Relaxed structures from a DFT study of W on Ru's site at the basal ⟨a⟩ edge dislocation in Ru (P63/mmc)

They can include metastable forms and reference structures, such as a clean host or a free molecule. Learned potentials proposed many of the starting structures, and made any amorphous part.

The defect in the dipole's cell (Ru743W), relaxed in PBEsol with the first 506 atoms held:
744
Lattice="41.8698 0 0 0.0729 25.5336 2.3305 0 0 9.3219" pbc="T T T"
Ru 9.901 5.577 0.554
Ru 4.471 1.298 0.74
Ru 15.733 1.311 0.733
Ru 7.262 1.406 0.698
Ru 10.095 1.443 0.69
Ru 12.938 1.419 0.696
Ru 4.173 5.471 0.749
Ru 16.022 5.474 0.738
Ru 7.103 5.578 0.681
Ru 13.245 5.621 0.669
Ru 21.319 1.009 0.784
Ru 1.676 1.15 0.764
Ru 18.534 1.159 0.763
Ru 24.264 5.072 0.781
Ru 21.541 5.201 0.775
Ru 40.57 5.202 0.775
Ru 1.43 5.335 0.768
Ru 18.815 5.339 0.767
Ru 8.628 3.496 1.405
Ru 11.547 3.532 1.365
Ru 0.19 3.17 1.537
Ru 20.036 3.173 1.536
Ru 2.963 3.311 1.514
Ru 17.249 3.324 1.504
Ru 5.788 3.47 1.456
Ru 14.428 3.473 1.461
Ru 31.063 7.032 1.546
Ru 25.691 7.139 1.548
Ru 28.376 7.061 1.546
Ru 33.751 7.065 1.547
Ru 36.436 7.144 1.549
Ru 28.44 11.312 1.517
Ru 31.072 11.28 1.512
Ru 33.706 11.315 1.518
Ru 25.809 11.398 1.529
Ru 36.339 11.405 1.531
Ru 23.187 11.537 1.545
Ru 38.963 11.541 1.546
Ru 23.345 15.846 1.531
Ru 22.799 3.031 1.552
Ru 23.013 7.254 1.551
Ru 39.115 7.257 1.551
Ru 20.35 7.39 1.56
Ru 41.782 7.389 1.557
Ru 2.553 7.53 1.575
Ru 17.712 7.539 1.58
Ru 5.15 7.698 1.622
Ru 15.136 7.723 1.636
Ru 20.576 11.691 1.563
Ru 41.578 11.687 1.561
Ru 2.316 11.837 1.58
Ru 17.971 11.848 1.583
Ru 4.92 11.984 1.602
Ru 15.368 11.998 1.605
Ru 7.533 12.089 1.621
Ru 10.146 12.115 1.636
Ru 12.755 12.094 1.623
Ru 20.738 16.004 1.55
Ru 41.43 16 1.55
Ru 2.19 16.139 1.56
Ru 18.112 16.15 1.561
Ru 4.835 16.262 1.568
Ru 7.493 16.35 1.574
Ru 15.468 16.273 1.569
Ru 10.153 16.38 1.577
Ru 12.812 16.356 1.575
Ru 7.663 7.888 1.708
Ru 12.62 7.874 1.74
Ru 10.159 7.818 1.769
Ru 11.422 5.6 2.842
Ru 8.68 5.588 2.918
Ru 8.665 1.425 3.028
Ru 11.523 1.447 3.008
Ru 14.332 1.374 3.049
Ru 5.598 5.536 3.048
Ru 22.711 0.936 3.125
Ru 0.287 1.079 3.105
Ru 19.927 1.083 3.104
Ru 3.072 1.224 3.084
Ru 17.135 1.235 3.081
Ru 5.876 1.366 3.051
Ru 25.622 5.018 3.114
Ru 22.904 5.135 3.109
Ru 39.209 5.138 3.109
Ru 0.062 5.268 3.103
Ru 20.179 5.269 3.102
Ru 2.804 5.402 3.094
Ru 17.424 5.408 3.087
Ru 14.637 5.551 3.055
Ru 28.409 9.181 3.082
Ru 31.069 9.156 3.08
Ru 33.728 9.185 3.083
Ru 25.753 9.265 3.088
Ru 36.386 9.271 3.089
Ru 23.11 9.389 3.096
Ru 39.031 9.393 3.096
Ru 20.483 9.535 3.108
Ru 41.662 9.532 3.106
Ru 2.405 9.682 3.123
Ru 17.877 9.694 3.126
Ru 25.853 13.541 3.052
Ru 23.251 13.691 3.074
Ru 20.646 13.848 3.094
Ru 41.514 13.845 3.095
Ru 2.259 13.991 3.11
Ru 18.035 14.002 3.112
Ru 4.883 14.128 3.126
Ru 15.413 14.139 3.127
Ru 7.516 14.218 3.138
Ru 12.781 14.225 3.141
Ru 10.149 14.255 3.145
Ru 20.871 18.149 3.099
Ru 2.106 18.274 3.105
Ru 18.208 18.285 3.106
Ru 4.784 18.389 3.108
Ru 15.529 18.399 3.109
Ru 7.47 18.469 3.11
Ru 10.157 18.503 3.111
Ru 12.845 18.476 3.11
Ru 21.185 22.365 3.122
Ru 1.918 22.499 3.104
Ru 18.419 22.509 3.104
Ru 4.67 22.621 3.091
Ru 15.664 22.633 3.09
Ru 7.418 22.709 3.08
Ru 10.166 22.745 3.076
Ru 12.916 22.717 3.08
Ru 4.992 9.849 3.151
Ru 15.295 9.866 3.158
Ru 7.577 9.971 3.202
Ru 10.145 9.992 3.228
Ru 12.716 9.982 3.209
Ru 10.095 3.496 3.707
Ru 12.965 3.523 3.729
Ru 4.374 3.387 3.818
Ru 15.847 3.402 3.819
Ru 7.219 3.535 3.766
Ru 29.757 11.286 3.844
Ru 32.388 11.289 3.843
Ru 6.004 24.78 3.836
Ru 14.339 24.794 3.835
Ru 8.776 24.852 3.818
Ru 11.563 24.857 3.816
Ru 21.42 3.101 3.875
Ru 1.574 3.241 3.858
Ru 18.645 3.248 3.851
Ru 29.719 7.038 3.877
Ru 27.032 7.095 3.877
Ru 35.094 7.098 3.878
Ru 24.351 7.192 3.88
Ru 37.776 7.198 3.88
Ru 21.679 7.32 3.885
Ru 40.451 7.322 3.884
Ru 1.236 7.458 3.894
Ru 19.028 7.463 3.896
Ru 3.858 7.61 3.922
Ru 16.419 7.627 3.931
Ru 27.124 11.348 3.852
Ru 35.023 11.35 3.854
Ru 24.496 11.463 3.868
Ru 37.652 11.47 3.869
Ru 21.881 11.614 3.884
Ru 40.271 11.614 3.884
Ru 1.012 11.762 3.901
Ru 19.273 11.769 3.903
Ru 3.618 11.914 3.922
Ru 16.671 11.926 3.925
Ru 6.225 12.043 3.942
Ru 14.065 12.057 3.946
Ru 22.046 15.927 3.871
Ru 0.873 16.07 3.886
Ru 19.427 16.079 3.886
Ru 3.511 16.205 3.895
Ru 16.792 16.215 3.895
Ru 6.163 16.311 3.901
Ru 14.141 16.321 3.902
Ru 8.823 16.374 3.906
Ru 11.482 16.376 3.906
Ru 19.677 20.339 3.882
Ru 3.369 20.455 3.876
Ru 16.955 20.466 3.876
Ru 6.086 20.557 3.871
Ru 8.803 20.618 3.868
Ru 11.521 20.618 3.868
Ru 14.239 20.567 3.871
Ru 19.899 24.53 3.872
Ru 3.228 24.663 3.855
Ru 17.116 24.674 3.852
Ru 6.408 7.809 3.983
Ru 13.884 7.835 4.021
Ru 8.841 12.116 3.961
Ru 11.449 12.112 3.962
Ru 8.9 7.882 4.086
Ru 11.399 7.853 4.086
Ru 10.269 5.571 5.209
Ru 13.051 5.58 5.301
Ru 21.319 1.009 5.445
Ru 1.677 1.151 5.426
Ru 18.533 1.158 5.423
Ru 4.471 1.296 5.399
Ru 15.732 1.314 5.398
Ru 7.263 1.408 5.362
Ru 10.099 1.441 5.35
Ru 12.938 1.415 5.354
Ru 24.264 5.072 5.442
Ru 21.542 5.2 5.436
Ru 40.57 5.203 5.437
Ru 1.424 5.335 5.429
Ru 18.805 5.34 5.428
Ru 4.2 5.466 5.408
Ru 16.055 5.485 5.403
Ru 6.974 5.611 5.356
Ru 27.08 9.217 5.416
Ru 29.738 9.161 5.411
Ru 32.398 9.161 5.412
Ru 35.058 9.222 5.416
Ru 24.429 9.324 5.422
Ru 37.711 9.328 5.423
Ru 21.794 9.461 5.431
Ru 40.349 9.462 5.431
Ru 1.101 9.605 5.444
Ru 19.177 9.613 5.447
Ru 24.552 13.614 5.393
Ru 21.949 13.77 5.415
Ru 40.21 13.77 5.416
Ru 0.951 13.918 5.433
Ru 19.341 13.926 5.434
Ru 3.57 14.062 5.449
Ru 22.193 18.076 5.422
Ru 0.77 18.21 5.434
Ru 19.542 18.219 5.433
Ru 3.444 18.335 5.437
Ru 16.87 18.346 5.438
Ru 6.126 18.435 5.439
Ru 14.188 18.442 5.44
Ru 8.813 18.493 5.441
Ru 11.502 18.498 5.441
Ru 19.799 22.439 5.442
Ru 3.295 22.563 5.428
Ru 17.041 22.574 5.428
Ru 6.044 22.671 5.416
Ru 8.793 22.734 5.408
Ru 11.54 22.739 5.406
Ru 14.29 22.681 5.415
Ru 3.703 9.761 5.466
Ru 16.585 9.782 5.469
Ru 6.28 9.925 5.505
Ru 14.003 9.938 5.516
Ru 16.725 14.076 5.45
Ru 6.198 14.183 5.463
Ru 8.833 14.246 5.474
Ru 14.098 14.19 5.466
Ru 11.465 14.251 5.474
Ru 8.864 9.995 5.552
Ru 11.425 9.997 5.553
Ru 8.654 3.524 6.037
Ru 5.778 3.46 6.131
Ru 11.563 3.492 6.06
Ru 14.411 3.491 6.104
Ru 10.173 24.868 6.145
Ru 22.8 3.03 6.213
Ru 0.189 3.17 6.199
Ru 20.034 3.174 6.195
Ru 2.968 3.313 6.171
Ru 17.253 3.323 6.17
Ru 31.063 7.032 6.207
Ru 25.691 7.139 6.209
Ru 28.375 7.061 6.207
Ru 33.75 7.065 6.208
Ru 36.436 7.144 6.209
Ru 23.013 7.254 6.212
Ru 39.115 7.258 6.212
Ru 20.35 7.39 6.219
Ru 41.782 7.389 6.219
Ru 2.556 7.528 6.234
Ru 17.717 7.541 6.242
Ru 28.44 11.312 6.177
Ru 31.072 11.28 6.172
Ru 33.706 11.316 6.179
Ru 25.809 11.4 6.19
Ru 36.338 11.404 6.192
Ru 23.187 11.538 6.206
Ru 38.963 11.541 6.207
Ru 20.576 11.691 6.224
Ru 41.578 11.687 6.222
Ru 2.316 11.837 6.241
Ru 17.971 11.849 6.244
Ru 23.345 15.846 6.192
Ru 20.739 16.005 6.21
Ru 41.43 15.999 6.211
Ru 2.19 16.139 6.221
Ru 18.112 16.15 6.222
Ru 4.835 16.262 6.229
Ru 7.493 16.349 6.235
Ru 15.468 16.273 6.23
Ru 10.152 16.38 6.238
Ru 12.812 16.356 6.235
Ru 21.04 20.27 6.215
Ru 2.01 20.394 6.209
Ru 18.316 20.404 6.209
Ru 4.727 20.509 6.204
Ru 15.597 20.52 6.204
Ru 7.445 20.594 6.2
Ru 10.162 20.626 6.198
Ru 12.879 20.6 6.2
Ru 21.291 24.456 6.213
Ru 1.84 24.595 6.194
Ru 18.507 24.604 6.193
Ru 4.617 24.726 6.174
Ru 15.727 24.736 6.174
Ru 7.388 24.823 6.159
Ru 12.949 24.831 6.153
Ru 5.148 7.696 6.282
Ru 15.139 7.734 6.302
Ru 4.92 11.984 6.263
Ru 15.369 11.998 6.266
Ru 7.533 12.088 6.28
Ru 10.145 12.115 6.297
Ru 12.755 12.094 6.286
Ru 10.139 7.82 6.431
Ru 7.669 7.877 6.381
Ru 12.633 7.89 6.387
Ru 8.727 5.606 7.514
Ru 11.46 5.591 7.553
Ru 3.073 1.223 7.745
Ru 17.135 1.237 7.741
Ru 5.872 1.363 7.715
Ru 8.673 1.441 7.674
Ru 11.529 1.432 7.689
Ru 14.325 1.382 7.705
Ru 5.578 5.539 7.727
Ru 14.614 5.551 7.693
Ru 28.409 9.181 7.743
Ru 31.068 9.156 7.74
Ru 33.728 9.184 7.744
Ru 25.753 9.266 7.749
Ru 25.854 13.541 7.713
Ru 23.251 13.691 7.735
Ru 7.418 22.709 7.742
Ru 10.167 22.744 7.737
Ru 12.915 22.716 7.74
Ru 22.712 0.935 7.785
Ru 0.286 1.079 7.766
Ru 19.926 1.083 7.765
Ru 25.622 5.018 7.775
Ru 22.904 5.135 7.77
Ru 39.209 5.138 7.77
Ru 0.06 5.268 7.764
Ru 20.178 5.269 7.763
Ru 2.807 5.401 7.752
Ru 17.427 5.41 7.752
Ru 36.386 9.271 7.75
Ru 23.109 9.389 7.757
Ru 39.031 9.393 7.757
Ru 20.483 9.535 7.768
Ru 41.662 9.532 7.768
Ru 2.405 9.682 7.783
Ru 17.878 9.694 7.788
Ru 4.992 9.846 7.812
Ru 15.296 9.871 7.82
Ru 20.646 13.849 7.755
Ru 41.515 13.844 7.756
Ru 2.259 13.991 7.771
Ru 18.035 14.002 7.772
Ru 4.883 14.127 7.786
Ru 15.413 14.14 7.789
Ru 7.516 14.219 7.8
Ru 12.781 14.225 7.801
Ru 10.149 14.255 7.806
Ru 20.871 18.149 7.758
Ru 2.105 18.275 7.767
Ru 18.207 18.285 7.767
Ru 4.785 18.389 7.769
Ru 15.53 18.399 7.77
Ru 7.469 18.47 7.771
Ru 10.158 18.503 7.772
Ru 12.845 18.476 7.771
Ru 21.182 22.366 7.782
Ru 1.919 22.499 7.765
Ru 18.419 22.508 7.765
Ru 4.671 22.622 7.751
Ru 15.664 22.633 7.752
Ru 7.572 9.978 7.861
Ru 10.147 9.992 7.889
Ru 12.711 9.979 7.872
Ru 7.233 3.523 8.403
Ru 10.09 3.501 8.373
Ru 12.978 3.547 8.415
Ru 21.419 3.101 8.536
Ru 1.576 3.241 8.517
Ru 18.647 3.249 8.515
Ru 4.365 3.387 8.488
Ru 15.836 3.402 8.469
Ru 29.719 7.039 8.538
Ru 27.032 7.094 8.539
Ru 35.094 7.1 8.539
Ru 24.351 7.193 8.541
Ru 37.776 7.197 8.541
Ru 21.679 7.32 8.545
Ru 40.451 7.322 8.545
Ru 27.124 11.346 8.514
Ru 29.757 11.287 8.504
Ru 32.388 11.287 8.505
Ru 35.023 11.352 8.515
Ru 24.496 11.464 8.529
Ru 37.652 11.469 8.53
Ru 21.881 11.613 8.545
Ru 40.271 11.614 8.545
Ru 22.045 15.927 8.533
Ru 0.873 16.071 8.547
Ru 19.428 16.078 8.547
Ru 19.678 20.338 8.543
Ru 3.37 20.455 8.537
Ru 16.956 20.466 8.537
Ru 6.086 20.557 8.532
Ru 8.803 20.615 8.529
Ru 11.521 20.622 8.529
Ru 14.238 20.566 8.532
Ru 19.899 24.531 8.533
Ru 3.229 24.663 8.515
Ru 17.116 24.675 8.513
Ru 6.003 24.781 8.498
Ru 8.778 24.85 8.479
Ru 14.338 24.793 8.495
Ru 11.565 24.858 8.479
Ru 1.237 7.458 8.554
Ru 19.03 7.463 8.559
Ru 3.858 7.607 8.583
Ru 16.42 7.631 8.595
Ru 1.012 11.762 8.562
Ru 19.273 11.769 8.564
Ru 3.618 11.912 8.583
Ru 16.671 11.928 8.587
Ru 6.224 12.047 8.604
Ru 8.841 12.112 8.62
Ru 11.449 12.118 8.625
Ru 14.064 12.053 8.607
Ru 3.511 16.204 8.556
Ru 16.792 16.216 8.557
Ru 6.163 16.312 8.562
Ru 14.141 16.32 8.564
Ru 8.823 16.373 8.567
Ru 11.483 16.377 8.567
Ru 6.411 7.811 8.66
Ru 13.888 7.837 8.66
Ru 8.905 7.877 8.739
Ru 11.405 7.865 8.753
Ru 27.08 9.218 10.076
Ru 29.738 9.159 10.072
Ru 32.398 9.162 10.073
Ru 35.058 9.221 10.077
Ru 24.429 9.323 10.083
Ru 37.71 9.328 10.084
Ru 21.794 9.461 10.093
Ru 40.349 9.461 10.092
Ru 1.102 9.605 10.105
Ru 19.177 9.613 10.107
Ru 3.701 9.763 10.126
Ru 16.581 9.779 10.133
Ru 24.551 13.611 10.053
Ru 21.949 13.771 10.076
Ru 40.21 13.77 10.077
Ru 0.951 13.918 10.094
Ru 19.341 13.926 10.095
Ru 3.57 14.063 10.11
Ru 16.725 14.075 10.112
Ru 6.198 14.181 10.124
Ru 8.833 14.248 10.134
Ru 11.465 14.249 10.136
Ru 14.098 14.192 10.126
Ru 22.192 18.076 10.081
Ru 0.77 18.21 10.094
Ru 19.542 18.219 10.095
Ru 3.444 18.335 10.098
Ru 16.87 18.346 10.099
Ru 6.126 18.434 10.101
Ru 14.188 18.444 10.101
Ru 8.813 18.495 10.102
Ru 11.502 18.497 10.102
Ru 19.8 22.439 10.104
Ru 3.295 22.563 10.089
Ru 17.041 22.575 10.089
Ru 6.044 22.671 10.077
Ru 8.793 22.735 10.068
Ru 11.541 22.739 10.069
Ru 14.289 22.68 10.076
Ru 6.283 9.923 10.167
Ru 14.004 9.938 10.177
Ru 8.863 10.001 10.21
Ru 11.424 9.991 10.218
Ru 4.617 24.724 10.837
Ru 15.725 24.739 10.833
Ru 7.392 24.823 10.816
Ru 12.953 24.833 10.817
Ru 10.167 24.869 10.807
Ru 21.041 20.27 10.877
Ru 2.01 20.394 10.87
Ru 18.316 20.404 10.87
Ru 4.728 20.509 10.865
Ru 15.597 20.52 10.865
Ru 7.445 20.593 10.861
Ru 10.162 20.626 10.859
Ru 12.88 20.6 10.861
Ru 21.292 24.456 10.874
Ru 1.84 24.595 10.855
Ru 18.506 24.604 10.854
Ru 26.876 0.747 0.82
Ru 29.646 0.688 0.832
Ru 32.439 0.671 0.834
Ru 35.219 0.758 0.813
Ru 24.1 0.866 0.803
Ru 37.992 0.87 0.801
Ru 40.768 1.009 0.784
Ru 29.698 4.915 0.787
Ru 32.416 4.915 0.788
Ru 26.981 4.972 0.785
Ru 35.134 4.977 0.784
Ru 37.849 5.078 0.781
Ru 31.076 15.536 1.433
Ru 28.512 15.557 1.451
Ru 33.652 15.552 1.46
Ru 25.926 15.67 1.502
Ru 36.232 15.684 1.506
Ru 38.818 15.849 1.535
Ru 28.3 2.824 1.577
Ru 31.052 2.787 1.578
Ru 33.8 2.822 1.574
Ru 25.553 2.907 1.565
Ru 36.55 2.913 1.565
Ru 39.3 3.034 1.552
Ru 32.455 19.91 1.836
Ru 28.596 17.639 2.941
Ru 31.094 17.722 2.888
Ru 33.554 17.659 2.937
Ru 28.466 13.441 3.035
Ru 31.078 13.419 3.023
Ru 33.69 13.445 3.039
Ru 26.089 17.815 3.023
Ru 36.079 17.83 3.033
Ru 25.491 0.804 3.142
Ru 36.602 0.808 3.141
Ru 39.378 0.939 3.123
Ru 28.34 4.939 3.117
Ru 31.058 4.91 3.119
Ru 33.774 4.94 3.117
Ru 36.492 5.024 3.113
Ru 36.303 13.547 3.055
Ru 38.906 13.694 3.077
Ru 23.505 17.998 3.077
Ru 38.668 18.002 3.084
Ru 41.31 18.143 3.099
Ru 23.961 22.218 3.146
Ru 38.261 22.22 3.147
Ru 41.029 22.362 3.119
Ru 28.267 0.708 3.162
Ru 31.049 0.673 3.176
Ru 33.824 0.714 3.162
Ru 29.625 22.037 3.244
Ru 26.782 22.054 3.208
Ru 35.462 22.073 3.174
W 32.555 21.986 3.294
Ru 29.798 15.53 3.77
Ru 32.36 15.54 3.767
Ru 27.219 15.6 3.806
Ru 34.945 15.603 3.814
Ru 29.677 2.799 3.91
Ru 32.425 2.801 3.908
Ru 26.928 2.858 3.902
Ru 35.174 2.864 3.901
Ru 24.177 2.965 3.889
Ru 37.923 2.97 3.889
Ru 40.679 3.101 3.876
Ru 32.407 7.041 3.877
Ru 24.639 15.759 3.851
Ru 37.521 15.769 3.853
Ru 40.121 15.926 3.874
Ru 25.151 20.055 3.914
Ru 37.03 20.065 3.909
Ru 22.41 20.199 3.89
Ru 39.802 20.196 3.889
Ru 0.65 20.329 3.881
Ru 25.478 24.229 3.918
Ru 36.75 24.238 3.917
Ru 22.683 24.382 3.894
Ru 39.545 24.383 3.892
Ru 0.45 24.524 3.873
Ru 34.285 19.903 3.954
Ru 28.105 19.953 3.996
Ru 28.273 24.124 3.961
Ru 31.105 24.094 3.964
Ru 33.958 24.126 3.951
Ru 30.87 19.944 4.118
Ru 29.828 17.669 5.242
Ru 32.328 17.651 5.235
Ru 27.342 17.704 5.307
Ru 34.819 17.717 5.337
Ru 40.769 1.009 5.444
Ru 29.698 4.918 5.449
Ru 32.416 4.917 5.449
Ru 26.98 4.972 5.446
Ru 35.133 4.976 5.446
Ru 37.85 5.078 5.441
Ru 29.773 13.421 5.358
Ru 32.381 13.416 5.358
Ru 27.156 13.48 5.373
Ru 34.997 13.488 5.377
Ru 37.604 13.616 5.396
Ru 24.804 17.914 5.39
Ru 37.366 17.92 5.396
Ru 39.987 18.074 5.423
Ru 0.541 22.431 5.442
Ru 26.878 0.745 5.48
Ru 29.651 0.679 5.498
Ru 32.442 0.681 5.498
Ru 35.216 0.754 5.479
Ru 24.1 0.866 5.464
Ru 37.991 0.87 5.461
Ru 25.364 22.139 5.496
Ru 36.844 22.145 5.499
Ru 22.571 22.292 5.465
Ru 39.648 22.292 5.459
Ru 28.245 22.009 5.583
Ru 31.118 22.031 5.621
Ru 33.992 21.989 5.56
Ru 31.079 15.541 6.094
Ru 28.506 15.551 6.115
Ru 33.647 15.561 6.116
Ru 28.302 2.821 6.235
Ru 31.051 2.791 6.239
Ru 33.801 2.826 6.236
Ru 25.554 2.906 6.227
Ru 36.549 2.912 6.225
Ru 39.301 3.034 6.213
Ru 25.927 15.675 6.163
Ru 36.233 15.681 6.169
Ru 38.818 15.849 6.195
Ru 23.79 20.131 6.23
Ru 38.418 20.129 6.223
Ru 41.159 20.263 6.215
Ru 24.08 24.306 6.236
Ru 38.146 24.309 6.232
Ru 40.932 24.454 6.213
Ru 26.571 19.988 6.259
Ru 35.625 19.995 6.268
Ru 29.689 24.088 6.305
Ru 32.551 24.108 6.286
Ru 26.884 24.164 6.266
Ru 35.342 24.167 6.263
Ru 32.517 19.937 6.403
Ru 29.78 19.925 6.492
Ru 33.562 17.641 7.612
Ru 28.605 17.658 7.586
Ru 31.066 17.715 7.554
Ru 28.465 13.441 7.697
Ru 31.076 13.418 7.683
Ru 33.689 13.444 7.698
Ru 36.302 13.547 7.716
Ru 38.906 13.694 7.737
Ru 26.088 17.822 7.688
Ru 36.075 17.834 7.697
Ru 23.509 18.001 7.74
Ru 38.671 18.001 7.742
Ru 28.263 0.705 7.82
Ru 31.043 0.671 7.83
Ru 33.833 0.717 7.821
Ru 25.49 0.801 7.805
Ru 36.601 0.808 7.801
Ru 39.379 0.938 7.784
Ru 28.339 4.938 7.778
Ru 31.056 4.91 7.78
Ru 33.775 4.941 7.778
Ru 36.492 5.024 7.774
Ru 41.31 18.143 7.761
Ru 23.962 22.216 7.812
Ru 38.262 22.222 7.802
Ru 41.031 22.362 7.78
Ru 29.648 22.002 7.948
Ru 32.592 22.037 7.912
Ru 26.779 22.066 7.852
Ru 35.444 22.064 7.857
Ru 29.798 15.54 8.426
Ru 32.359 15.533 8.433
Ru 37.924 2.969 8.55
Ru 40.678 3.101 8.537
Ru 32.407 7.041 8.538
Ru 27.217 15.6 8.468
Ru 34.941 15.609 8.475
Ru 24.641 15.762 8.509
Ru 37.522 15.768 8.514
Ru 40.121 15.925 8.535
Ru 39.794 20.196 8.549
Ru 0.651 20.329 8.543
Ru 0.451 24.525 8.534
Ru 29.678 2.797 8.569
Ru 32.425 2.798 8.57
Ru 26.928 2.858 8.562
Ru 35.174 2.862 8.562
Ru 24.177 2.965 8.55
Ru 27.946 19.908 8.643
Ru 34.129 19.954 8.621
Ru 25.183 20.064 8.577
Ru 37.056 20.06 8.568
Ru 22.402 20.199 8.551
Ru 28.273 24.12 8.619
Ru 31.114 24.089 8.624
Ru 33.959 24.125 8.618
Ru 25.479 24.23 8.582
Ru 36.751 24.236 8.575
Ru 22.682 24.381 8.554
Ru 39.544 24.383 8.553
Ru 31.324 19.963 8.765
Ru 32.32 17.643 9.897
Ru 29.821 17.659 9.894
Ru 29.772 13.415 10.016
Ru 32.381 13.42 10.022
Ru 27.157 13.484 10.035
Ru 34.999 13.485 10.036
Ru 27.337 17.703 9.99
Ru 34.811 17.723 9.981
Ru 24.803 17.91 10.049
Ru 37.605 13.619 10.058
Ru 37.365 17.923 10.055
Ru 39.985 18.074 10.086
Ru 36.849 22.147 10.148
Ru 22.569 22.291 10.123
Ru 39.647 22.292 10.121
Ru 0.542 22.431 10.102
Ru 28.238 21.988 10.218
Ru 34.004 22.005 10.235
Ru 25.373 22.14 10.165
Ru 31.099 22.031 10.27
Ru 26.591 19.992 10.943
Ru 35.655 19.989 10.911
Ru 23.788 20.129 10.887
Ru 38.414 20.132 10.886
Ru 41.161 20.263 10.876
Ru 29.683 24.107 10.95
Ru 26.889 24.158 10.93
Ru 35.343 24.169 10.923
Ru 24.08 24.305 10.897
Ru 38.147 24.309 10.893
Ru 40.932 24.454 10.874
Ru 32.543 24.095 10.95
Ru 29.74 19.934 11.077
